Relaxed structures from a DFT study of the gas-phase ligand exchange Rh(C2H4)2(acac) + BH3 → RhH(C2H4)2 + BH2OC(CH3)(CHC(CH3)(O)); acac: acetylacetonate

They can include metastable forms and fragments. Learned potentials proposed many of the starting structures.

The products' complex (1 B, 9 C, 18 H, 2 O and 1 Rh atoms, singlet), relaxed in ωB97X-D3(BJ):
31
pbc="F F F"
Rh 0.943 0.639 0.029
C 1.275 2.709 -0.078
H 2.082 2.994 0.61
H 1.433 3.037 -1.111
C -0.033 2.519 0.418
H -0.891 2.695 -0.24
H -0.231 2.68 1.484
C 2.879 0.347 -0.73
H 3.622 0.732 -0.019
H 2.977 0.754 -1.741
C 2.313 -0.93 -0.526
H 1.964 -1.51 -1.387
H 2.639 -1.53 0.331
C -2.495 0.979 1.543
H -3.432 0.476 1.833
H -1.87 1.122 2.432
H -2.758 1.952 1.106
C -1.819 0.12 0.519
O -2.401 0.043 -0.615
C -0.714 -0.708 0.852
H -0.403 -0.761 1.898
C -0.474 -1.832 0.018
C 0.269 -3.034 0.514
H -0.475 -3.815 0.742
H 0.93 -3.421 -0.272
H 0.848 -2.812 1.418
O -1.028 -1.954 -1.125
B -1.823 -0.804 -1.758
H -2.744 -1.278 -2.373
H -1.057 -0.114 -2.394
H 0.473 0.706 -1.38

The reactants' complex (1 B, 9 C, 18 H, 2 O and 1 Rh atoms, singlet), relaxed in ωB97X-D3(BJ):
31
pbc="F F F"
Rh -0.315 -0.486 -1.112
C -0.271 -2.547 -1.422
H -1.244 -2.965 -1.696
H 0.186 -2.991 -0.531
C 0.53 -1.913 -2.388
H 1.614 -1.849 -2.245
H 0.198 -1.848 -3.427
C -2.275 -0.362 -1.811
H -2.818 0.289 -1.117
H -2.737 -1.339 -1.982
C -1.403 0.192 -2.765
H -1.254 1.276 -2.808
H -1.193 -0.338 -3.697
C -0.381 3.149 1.279
H -0.927 3.016 2.226
H 0.557 3.679 1.507
H -0.982 3.738 0.575
C -0.069 1.796 0.703
O -0.415 1.546 -0.46
C 0.58 0.815 1.585
H 0.891 1.268 2.533
C 1.63 -0.054 1.032
C 2.824 -0.341 1.9
H 3.46 -1.107 1.438
H 2.475 -0.681 2.887
H 3.401 0.586 2.051
O 1.552 -0.597 -0.079
B -0.703 -0.304 1.927
H -0.264 -1.164 2.667
H -1.63 0.323 2.405
H -1.015 -0.785 0.825
